Relaxed point defects in Zn2Si2As3P (C2)

Each is one defect in a periodic cell, named by the atoms that it adds and removes. Nearby atoms may have rearranged, and its site needn't be the most stable one. Unless it was free, the lattice is the bulk crystal's, which may come from another functional.

Zn in place of one P atom (As18P5Si12Zn13, charge -3), relaxed in r2SCAN:
48
Lattice="-3.5529 8.3357 -4.942 3.5529 8.3357 4.942 5.0056 0 -9.8784" pbc="T T T"
As 2.662 6.839 -11.167
As 2.678 12.485 -11.218
Zn 0.712 8.293 -10.715
As 4.917 9.57 -9.879
Zn 3.237 5.501 -9.189
Zn 3.123 11.148 -9.224
As 1.291 9.624 -8.68
Si 5.587 2.661 -8.008
Si 5.527 8.299 -7.995
Si 5.563 13.805 -8.017
Zn 3.756 1.513 -7.412
P 3.757 7.007 -7.413
P 3.757 12.564 -7.41
Si 1.926 2.662 -6.813
Si 1.987 8.298 -6.826
Si 1.95 13.805 -6.805
As 0.136 6.922 -6.239
As 0.15 12.414 -6.235
As 6.222 9.625 -6.141
Zn 4.28 5.5 -5.639
Zn -1.702 8.387 -5.61
Zn 4.389 11.148 -5.596
As 2.409 4.062 -4.936
As 2.595 9.569 -4.942
As 2.462 15.17 -4.941
Zn 0.806 11.106 -4.268
Zn 0.653 5.593 -4.231
Zn 6.802 8.292 -4.108
As 4.852 6.836 -3.657
As -1.072 9.707 -3.68
As 4.838 12.487 -3.604
Si 3.039 2.7 -3.117
Si 3.019 13.849 -3.091
Si 3.072 8.252 -3.034
P 1.253 1.464 -2.473
P 1.253 7.041 -2.471
P 1.254 12.587 -2.472
Si -0.564 8.254 -1.909
Si -0.51 13.85 -1.852
Si -0.531 2.7 -1.825
As 3.579 9.707 -1.265
Zn 1.855 5.594 -0.709
Zn 1.7 11.106 -0.674
As 0.101 4.061 -0.007
As 0.05 15.171 -0.002
Zn 4.213 8.385 0.662
As 2.372 6.924 1.297
As 2.358 12.413 1.293

Zn in place of one P atom (As18P5Si12Zn13, charge +2, atomic moments summing to 0.6 μB), relaxed in r2SCAN:
48
Lattice="-3.5529 8.3357 -4.942 3.5529 8.3357 4.942 5.0056 0 -9.8784" pbc="T T T"
As 2.645 6.913 -11.23
Zn 0.811 8.123 -10.337
As 4.941 9.625 -9.876
Zn 3.204 5.577 -9.193
Zn 3.171 11.195 -9.24
As 1.308 9.748 -8.641
Si 5.745 2.708 -8.098
Si 5.537 8.302 -8.009
Si 5.549 13.82 -8.038
Zn 3.744 1.591 -7.443
P 3.745 7.051 -7.434
P 3.744 12.594 -7.436
Si 1.954 8.302 -6.858
Si 1.745 2.705 -6.775
Si 1.941 13.821 -6.831
As 6.178 4.149 -6.271
As 0.137 6.927 -6.262
As 6.181 9.75 -6.226
Zn 4.282 5.578 -5.674
Zn -1.695 8.394 -5.657
Zn 4.313 11.195 -5.632
As 2.463 4.057 -4.978
As 2.546 9.624 -4.99
As 2.406 15.161 -4.949
Zn 6.688 8.126 -4.53
Zn 0.663 5.611 -4.29
Zn 0.792 11.179 -4.312
As -1.02 9.678 -3.721
As 4.861 12.483 -3.658
As 4.851 6.916 -3.639
Si 3.005 2.742 -3.099
Si 3.001 8.299 -3.098
Si 3.026 13.853 -3.071
P 1.245 1.466 -2.494
P 1.242 7.013 -2.499
P 1.243 12.588 -2.493
Si -0.518 2.74 -1.89
Si -0.514 8.298 -1.891
Si -0.543 13.852 -1.92
As 3.652 4.132 -1.307
As 3.504 9.678 -1.265
Zn 1.819 5.617 -0.705
Zn 1.69 11.18 -0.672
As 0.021 4.061 -0.014
As 0.082 15.158 -0.043
Zn 4.181 8.393 0.673
As 2.347 6.926 1.271
As 2.385 12.466 1.263

Zn in place of one P atom (As18P5Si12Zn13, charge -2, atomic moments summing to 0.5 μB), loosely relaxed in r2SCAN:
48
Lattice="-3.5529 8.3357 -4.942 3.5529 8.3357 4.942 5.0056 0 -9.8784" pbc="T T T"
As 2.674 6.823 -11.171
As 2.686 12.511 -11.195
Zn 0.66 8.178 -10.894
As 4.929 9.582 -9.838
Zn 3.243 5.516 -9.178
Zn 3.107 11.129 -9.221
As 1.244 9.603 -8.768
Si 5.651 2.73 -8.016
Si 5.581 13.769 -8.015
Si 5.553 8.293 -7.945
Zn 3.757 1.651 -7.41
P 3.758 7.015 -7.411
P 3.758 12.542 -7.41
Si 1.962 8.292 -6.876
Si 1.864 2.73 -6.805
Si 1.934 13.768 -6.807
As 0.134 6.926 -6.241
As 0.134 12.389 -6.242
As 6.269 9.604 -6.054
Zn 4.274 5.515 -5.645
Zn -1.692 8.396 -5.592
Zn 4.405 11.129 -5.598
As 2.582 9.582 -4.984
As 2.425 15.151 -4.96
As 2.408 4.082 -4.928
Zn 0.81 11.113 -4.266
Zn 0.643 5.598 -4.226
Zn 6.853 8.178 -3.925
As 4.838 6.822 -3.651
As -1.055 9.715 -3.652
As 4.831 12.512 -3.626
Si 3.029 2.688 -3.13
Si 3.058 8.265 -3.072
Si 3.016 13.865 -3.09
P 1.254 1.448 -2.474
P 1.254 7.048 -2.471
P 1.254 12.598 -2.472
Si -0.55 8.265 -1.872
Si -0.507 13.866 -1.854
Si -0.521 2.687 -1.814
As 3.561 9.717 -1.294
Zn 1.864 5.598 -0.718
Zn 1.695 11.113 -0.675
As 0.101 4.081 -0.015
As 0.083 15.152 0.016
Zn 4.202 8.397 0.643
As 2.376 6.927 1.296
As 2.375 12.389 1.299

Zn in place of one As atom (As17P6Si12Zn13, charge +1), relaxed in r2SCAN:
48
Lattice="-3.5529 8.3357 -4.942 3.5529 8.3357 4.942 5.0056 0 -9.8784" pbc="T T T"
As 2.667 6.808 -11.18
As 2.662 12.443 -10.999
Zn 0.769 8.283 -10.533
Zn 4.979 3.815 -9.87
As 4.978 9.562 -9.869
As 4.98 15.164 -9.868
Zn 3.028 5.725 -9.077
Zn 3.203 11.072 -9.095
As 1.315 9.639 -8.578
Si 5.533 8.26 -7.99
Si 5.506 13.775 -8.032
Si 5.529 2.78 -7.837
P 3.761 1.423 -7.357
P 3.718 12.562 -7.353
P 3.756 7.024 -7.32
Si 1.956 2.643 -6.769
Si 1.914 8.252 -6.777
Si 1.909 13.806 -6.792
As 0.076 6.902 -6.231
As 6.201 9.7 -6.24
As 0.051 12.385 -6.225
Zn 4.315 5.537 -5.559
Zn -1.794 8.374 -5.608
Zn 4.312 11.09 -5.62
As 2.479 4.017 -4.932
As 2.478 9.6 -4.928
As 2.477 15.132 -4.93
Zn 0.642 5.538 -4.31
Zn 6.747 8.375 -4.254
Zn 0.642 11.087 -4.242
As 4.879 6.9 -3.633
As -1.248 9.7 -3.623
As 4.907 12.389 -3.638
Si 2.999 2.643 -3.094
Si 3.042 8.249 -3.081
Si 3.043 13.805 -3.068
P 1.193 1.425 -2.502
P 1.198 7.021 -2.543
P 1.235 12.559 -2.506
Si -0.575 2.78 -2.024
Si -0.577 8.26 -1.873
Si -0.55 13.777 -1.828
As 3.64 9.639 -1.28
Zn 1.926 5.718 -0.787
Zn 1.749 11.071 -0.761
Zn 4.186 8.283 0.675
As 2.296 12.445 1.137
As 2.288 6.806 1.317

Zn in place of one As atom (As17P6Si12Zn13, charge -1), relaxed in r2SCAN:
48
Lattice="-3.5529 8.3357 -4.942 3.5529 8.3357 4.942 5.0056 0 -9.8784" pbc="T T T"
As 2.584 6.905 -11.181
As 2.657 12.4 -11.113
Zn 0.718 8.326 -10.503
Zn 4.974 3.881 -9.872
As 4.977 9.543 -9.87
As 4.984 15.122 -9.873
Zn 3.456 5.705 -9.267
Zn 3.214 11.108 -9.151
As 1.495 4.134 -8.622
As 1.314 9.682 -8.558
Si 5.5 2.685 -7.972
Si 5.536 8.247 -7.966
Si 5.5 13.786 -7.994
P 3.743 7.013 -7.357
P 3.686 12.558 -7.354
P 3.739 1.387 -7.35
Si 1.971 2.667 -6.82
Si 1.945 8.258 -6.788
Si 1.848 13.79 -6.777
As 0.116 6.876 -6.223
As 6.173 9.657 -6.225
Zn 4.32 5.51 -5.603
Zn -1.773 8.336 -5.62
Zn 4.33 11.113 -5.588
As 2.475 4.001 -4.929
As 2.474 9.617 -4.929
As 2.483 15.111 -4.932
Zn 0.633 5.514 -4.251
Zn 0.619 11.12 -4.279
Zn 6.735 8.332 -4.247
As 4.841 6.877 -3.639
As -1.219 9.66 -3.638
Si 3.01 8.257 -3.072
Si 3.107 13.788 -3.085
Si 2.988 2.67 -3.039
P 1.219 1.389 -2.517
P 1.213 7.014 -2.497
P 1.272 12.552 -2.506
Si -0.548 2.681 -1.894
Si -0.582 8.249 -1.898
Si -0.543 13.783 -1.871
As 3.643 9.682 -1.305
As 3.455 4.144 -1.24
Zn 1.741 11.102 -0.706
Zn 1.475 5.706 -0.58
Zn 4.247 8.324 0.638
As 2.375 6.908 1.32
As 2.298 12.401 1.252

Zn in place of one As atom (As17P6Si12Zn13, charge -3), relaxed in r2SCAN:
48
Lattice="-3.5529 8.3357 -4.942 3.5529 8.3357 4.942 5.0056 0 -9.8784" pbc="T T T"
As 2.612 6.885 -11.156
As 2.591 12.413 -11.119
Zn 0.718 8.298 -10.529
Zn 4.98 3.95 -9.869
As 4.978 9.525 -9.869
As 4.984 15.145 -9.87
Zn 3.377 5.534 -9.232
Zn 3.212 11.111 -9.173
As 1.378 4.155 -8.585
As 1.306 9.677 -8.576
Si 5.477 2.737 -8.032
Si 5.505 8.213 -7.969
Si 5.574 13.8 -8.007
P 3.737 1.41 -7.351
P 3.687 6.996 -7.404
P 3.787 12.566 -7.399
Si 1.956 2.68 -6.829
Si 1.937 8.265 -6.792
Si 1.946 13.749 -6.82
As 6.184 9.667 -6.274
As 0.094 6.893 -6.217
Zn 4.285 5.551 -5.611
Zn -1.77 8.381 -5.604
Zn 4.357 11.124 -5.59
As 2.478 4.002 -4.931
As 2.475 9.636 -4.931
As 2.479 15.082 -4.933
Zn 6.728 8.378 -4.264
Zn 0.595 11.123 -4.273
Zn 0.675 5.548 -4.246
As 4.861 6.895 -3.641
As -1.232 9.665 -3.588
Si 3.016 8.266 -3.07
Si 2.999 2.681 -3.032
Si 3.006 13.752 -3.042
P 1.214 1.414 -2.516
P 1.269 6.996 -2.455
P 1.168 12.564 -2.462
Si -0.549 8.212 -1.892
Si -0.617 13.801 -1.855
Si -0.525 2.738 -1.827
As 3.571 4.158 -1.274
As 3.647 9.68 -1.287
Zn 1.739 11.111 -0.685
Zn 1.577 5.539 -0.621
Zn 4.242 8.302 0.659
As 2.346 6.89 1.296
As 2.365 12.412 1.257

Zn in place of one As atom (As17P6Si12Zn13, charge +2, atomic moments summing to 0.6 μB), loosely relaxed in r2SCAN:
48
Lattice="-3.5529 8.3357 -4.942 3.5529 8.3357 4.942 5.0056 0 -9.8784" pbc="T T T"
Zn 2.734 12.439 -11.334
As 2.648 6.866 -11.156
Zn 0.753 8.281 -10.593
Zn 3.235 5.522 -9.229
Zn 3.265 10.965 -8.988
As 1.323 9.604 -8.629
Si 5.435 2.592 -8.024
Si 5.6 8.264 -8.01
Si 5.625 13.815 -8.017
P 3.68 1.347 -7.419
P 3.822 6.96 -7.448
P 3.785 12.592 -7.447
Si 1.942 2.659 -6.852
Si 2.004 8.211 -6.816
Si 1.972 13.795 -6.814
As 0.158 6.876 -6.228
As 6.201 9.675 -6.233
As 0.136 12.433 -6.237
Zn 4.175 5.621 -5.561
Zn -1.639 8.413 -5.638
Zn 4.325 11.108 -5.639
As 2.55 3.966 -4.973
As 2.513 9.583 -4.961
As 2.51 15.113 -4.936
Zn 0.743 5.56 -4.268
Zn 6.766 8.307 -4.312
Zn 0.719 11.133 -4.263
As 4.916 6.868 -3.658
As 4.906 12.438 -3.675
As -1.166 9.702 -3.614
Si 3.081 2.674 -3.066
Si 3.054 8.252 -3.091
Si 3.087 13.8 -3.068
P 1.274 1.429 -2.498
P 1.275 6.997 -2.472
P 1.276 12.569 -2.466
Si -0.516 2.683 -1.893
Si -0.54 8.235 -1.884
Si -0.416 13.918 -1.792
As 3.673 9.64 -1.298
Zn 1.824 5.549 -0.679
Zn 1.846 11.123 -0.708
As 0.023 4.001 -0.006
As 0.037 9.596 -0.042
As 0.113 15.234 0.053
Zn 4.286 8.328 0.653
As 2.409 6.866 1.301
As 2.43 12.426 1.264

Zn in place of one As atom (As17P6Si12Zn13, charge -2, atomic moments summing to 0.5 μB), relaxed in r2SCAN:
48
Lattice="-3.5529 8.3357 -4.942 3.5529 8.3357 4.942 5.0056 0 -9.8784" pbc="T T T"
As 2.598 6.895 -11.165
As 2.627 12.405 -11.117
Zn 0.717 8.313 -10.522
Zn 4.98 3.93 -9.867
As 4.977 9.54 -9.871
As 4.982 15.131 -9.871
Zn 3.403 5.615 -9.243
Zn 3.208 11.109 -9.161
As 1.427 4.148 -8.603
As 1.306 9.675 -8.568
Si 5.487 2.708 -8.003
Si 5.518 8.233 -7.971
Si 5.539 13.795 -7.999
P 3.731 1.4 -7.355
P 3.713 7.007 -7.379
P 3.739 12.562 -7.378
Si 1.96 2.678 -6.823
Si 1.94 8.262 -6.788
Si 1.902 13.769 -6.798
As 6.178 9.664 -6.251
As 0.105 6.882 -6.221
Zn 4.308 5.533 -5.61
Zn -1.772 8.351 -5.612
Zn 4.34 11.12 -5.59
As 2.479 4.008 -4.931
As 2.475 9.626 -4.929
As 2.481 15.098 -4.931
Zn 6.729 8.351 -4.258
Zn 0.609 11.12 -4.275
Zn 0.651 5.529 -4.247
As 4.852 6.885 -3.638
As -1.226 9.661 -3.615
Si 3.013 8.26 -3.072
Si 3.051 13.767 -3.062
Si 2.995 2.677 -3.04
P 1.221 1.402 -2.513
P 1.241 7.005 -2.477
P 1.214 12.558 -2.482
Si -0.532 2.71 -1.856
Si -0.566 8.231 -1.892
Si -0.583 13.795 -1.863
As 3.525 4.149 -1.261
As 3.648 9.677 -1.296
Zn 1.743 11.105 -0.698
Zn 1.552 5.616 -0.608
Zn 4.243 8.313 0.652
As 2.359 6.901 1.307
As 2.329 12.403 1.256

Zn in place of one Si atom (As18P6Si11Zn13, charge -2), relaxed in r2SCAN:
48
Lattice="-3.5529 8.3357 -4.942 3.5529 8.3357 4.942 5.0056 0 -9.8784" pbc="T T T"
As 2.612 6.936 -11.18
As 2.656 12.484 -11.146
Zn 0.708 8.367 -10.573
As 4.965 9.573 -9.887
Zn 3.224 5.556 -9.26
Zn 3.194 11.185 -9.2
As 1.34 9.683 -8.594
Zn 5.52 2.683 -7.991
Si 5.558 8.259 -8.019
Si 5.551 13.85 -8.008
P 3.664 1.423 -7.387
P 3.765 7.002 -7.424
P 3.778 12.585 -7.377
Si 1.928 2.639 -6.797
Si 1.981 8.252 -6.823
Si 1.957 13.804 -6.799
As 0.136 6.901 -6.24
As 6.216 9.675 -6.242
As 0.144 12.425 -6.207
Zn 4.342 5.546 -5.626
Zn -1.69 8.389 -5.58
Zn 4.369 11.124 -5.605
As 2.498 4.019 -4.95
As 2.557 9.583 -4.95
As 2.494 15.138 -4.921
Zn 0.693 5.556 -4.267
Zn 6.713 8.346 -4.222
Zn 0.713 11.069 -4.234
As 4.854 6.868 -3.64
As -1.129 9.666 -3.634
As 4.89 12.448 -3.622
Si 3.051 2.699 -3.066
Si 3.045 8.245 -3.06
Si 3.046 13.8 -3.058
P 1.25 1.469 -2.47
P 1.272 6.987 -2.468
P 1.231 12.594 -2.471
Si -0.534 2.763 -1.883
Si -0.527 8.252 -1.926
Si -0.571 13.837 -1.819
As 3.606 9.676 -1.27
Zn 1.796 5.534 -0.692
Zn 1.735 11.121 -0.694
As 0.002 4.05 -0.041
As 0.022 15.206 0.01
Zn 4.23 8.345 0.688
As 2.347 12.458 1.247
As 2.376 6.88 1.291

Si in place of one Zn atom (As18P6Si13Zn11, charge +2), loosely relaxed in r2SCAN:
48
Lattice="-3.5529 8.3357 -4.942 3.5529 8.3357 4.942 5.0056 0 -9.8784" pbc="T T T"
As 2.64 12.47 -11.171
As 2.599 6.91 -11.141
Si 0.763 8.318 -10.534
As 4.989 4.023 -9.855
Zn 3.234 11.131 -9.245
Zn 3.195 5.55 -9.146
As 1.331 9.666 -8.628
Si 5.587 2.696 -7.983
Si 5.578 8.26 -8.005
Si 5.499 13.81 -8.032
P 3.767 1.397 -7.355
P 3.778 7.013 -7.414
P 3.735 12.551 -7.413
Si 1.953 13.818 -6.88
Si 1.922 2.678 -6.773
Si 1.972 8.214 -6.81
As 0.126 6.899 -6.225
As 6.182 9.672 -6.213
As 0.141 12.445 -6.24
Zn 4.311 5.558 -5.634
Zn -1.743 8.346 -5.62
Zn 4.304 11.102 -5.629
As 2.489 4.05 -4.951
As 2.486 9.595 -4.958
As 2.51 15.18 -4.96
Zn 0.677 5.572 -4.257
Zn 6.735 8.313 -4.267
Zn 0.7 11.127 -4.266
As 4.845 6.908 -3.676
As -1.165 9.678 -3.659
As 4.904 12.412 -3.66
Si 3.008 2.719 -3.092
Si 3.011 8.26 -3.071
Si 3.103 13.805 -3.045
P 1.244 1.47 -2.453
P 1.22 7.002 -2.462
P 1.267 12.599 -2.506
Si -0.562 2.706 -1.858
Si -0.531 8.309 -1.861
Si -0.531 13.83 -1.888
As 3.64 9.675 -1.283
Zn 1.806 5.549 -0.68
Zn 1.812 11.177 -0.687
As 0.027 9.614 0.011
As -0.002 15.16 -0.009
Zn 4.221 8.397 0.696
As 2.397 6.89 1.271
As 2.362 12.483 1.319

Si in place of one Zn atom (As18P6Si13Zn11, charge +1, atomic moments summing to 0.4 μB), loosely relaxed in r2SCAN:
48
Lattice="-3.5529 8.3357 -4.942 3.5529 8.3357 4.942 5.0056 0 -9.8784" pbc="T T T"
As 2.636 12.468 -11.179
As 2.555 6.951 -11.134
Si 0.664 8.351 -10.603
As 5.021 9.591 -9.848
Zn 3.162 5.562 -9.162
Zn 3.22 11.12 -9.248
As 1.327 9.641 -8.66
Si 5.583 2.79 -8.062
Si 5.576 8.241 -7.993
Si 5.496 13.825 -8.02
P 3.848 1.483 -7.403
P 3.772 6.996 -7.406
P 3.729 12.557 -7.419
Si 1.971 2.672 -6.786
Si 1.957 8.203 -6.83
Si 1.96 13.823 -6.825
As 0.117 6.873 -6.231
As 6.195 9.678 -6.215
As 0.135 12.453 -6.246
Zn 4.322 5.563 -5.61
Zn -1.74 8.343 -5.622
Zn 4.309 11.11 -5.631
As 2.483 9.601 -4.977
As 2.497 4.049 -4.945
As 2.548 15.081 -4.864
Zn 0.684 5.575 -4.251
Zn 0.688 11.126 -4.27
Zn 6.753 8.343 -4.244
As -1.187 9.701 -3.669
As 4.871 6.913 -3.648
As 4.892 12.402 -3.638
Si 3.021 2.703 -3.094
Si 3.027 8.28 -3.082
Si 3.038 13.708 -2.988
P 1.248 1.46 -2.467
P 1.217 7.046 -2.483
P 1.224 12.502 -2.428
Si -0.546 2.719 -1.871
Si -0.566 8.321 -1.866
Si -0.533 13.807 -1.872
As 3.682 9.663 -1.276
Zn 1.823 5.605 -0.721
Zn 1.817 11.11 -0.636
As 0.002 4.116 -0.054
As -0.005 15.163 -0.009
Zn 4.271 8.343 0.688
As 2.411 6.886 1.28
As 2.359 12.488 1.315

As in place of one Si atom (As37P12Si23Zn24, charge +1), relaxed in r2SCAN:
96
Lattice="-1.0501 8.3357 -9.8812 12.1114 -5.5572 0.0056 -7.1058 -5.5572 -9.884" pbc="T T T"
P 2.649 -1.379 -17.284
P -3.347 1.433 -17.295
Si 0.888 -0.051 -16.687
Si -5.13 2.683 -16.672
As -0.921 -1.443 -16.107
As -6.982 1.342 -16.117
Zn 3.269 -2.788 -15.477
Zn -2.791 -0.001 -15.491
As 1.444 -4.287 -14.822
As -4.608 -1.509 -14.83
As 1.455 1.276 -14.819
As -4.588 4.048 -14.823
Zn -0.359 -2.771 -14.134
Zn -6.406 0.008 -14.148
Zn 5.714 -0.033 -14.103
Zn -0.357 2.793 -14.134
As 3.83 -6.99 -13.539
As -2.23 -4.215 -13.538
As 3.82 -1.438 -13.53
As -2.221 1.342 -13.537
Si -4.059 -2.849 -12.959
Si 1.995 -5.631 -12.95
Si 1.991 -0.072 -12.943
Si -4.049 2.705 -12.944
P -5.85 -4.112 -12.353
P 6.259 -4.106 -12.354
P 0.201 -6.883 -12.347
P 0.198 -1.331 -12.348
P 6.255 1.447 -12.343
P 0.203 4.224 -12.342
Si 4.456 -8.427 -11.779
Si -1.597 -5.627 -11.759
Si 4.466 -2.851 -11.752
Si -1.59 -0.065 -11.754
Si 4.458 2.704 -11.75
Si -1.593 5.481 -11.76
As 2.633 -4.217 -11.171
As -3.424 -1.435 -11.179
As 2.63 1.339 -11.166
As -3.424 4.122 -11.165
Zn 0.757 -8.333 -10.564
Zn -5.304 -5.574 -10.583
Zn 6.852 -5.527 -10.563
Zn 0.762 -2.77 -10.557
Zn 6.817 -0.002 -10.556
Zn 0.764 2.78 -10.556
As 4.969 -6.999 -9.941
As -1.055 -4.286 -9.885
As 5.002 -1.507 -9.881
As -1.047 1.27 -9.879
As 5.011 4.046 -9.882
As -1.049 6.82 -9.884
Zn 3.155 -5.519 -9.175
Zn -2.823 -2.726 -9.212
Zn 3.199 0.01 -9.196
Zn -2.849 2.786 -9.202
Zn 9.248 2.763 -9.23
Zn 3.2 5.553 -9.205
As 1.312 -6.993 -8.597
As -4.647 -4.252 -8.626
As 7.383 -4.207 -8.591
As 1.332 -1.438 -8.596
As 7.379 1.34 -8.592
As 1.329 4.12 -8.596
As 5.558 -8.401 -8.006
Si -0.516 -5.624 -8.006
Si 5.551 -2.843 -8.006
Si -0.492 -0.069 -8.009
Si 5.547 2.704 -8.007
Si -0.503 5.478 -8.011
P 3.752 -4.094 -7.403
P -2.288 -1.324 -7.4
P 9.808 -1.327 -7.406
P 3.754 1.449 -7.406
Si 8.043 -5.606 -6.819
Si 1.952 -2.843 -6.809
Si 8.013 -0.073 -6.812
Si 1.958 2.705 -6.817
As 0.128 -4.219 -6.226
As 6.183 -1.436 -6.223
As 0.128 1.34 -6.223
As 6.204 -6.944 -6.144
Zn 4.287 -5.52 -5.607
Zn -1.728 -2.77 -5.613
Zn 10.372 -2.774 -5.623
Zn 4.315 0.005 -5.619
As 8.55 -4.278 -4.93
As 2.508 -1.506 -4.939
Zn 6.741 -2.761 -4.251
Zn 0.698 0.001 -4.263
As -1.175 -1.434 -3.653
As 4.88 -4.208 -3.642
Si 9.1 -5.638 -3.069
Si 3.038 -2.851 -3.067
As 9.728 -4.216 -1.291
As 3.685 -1.443 -1.286
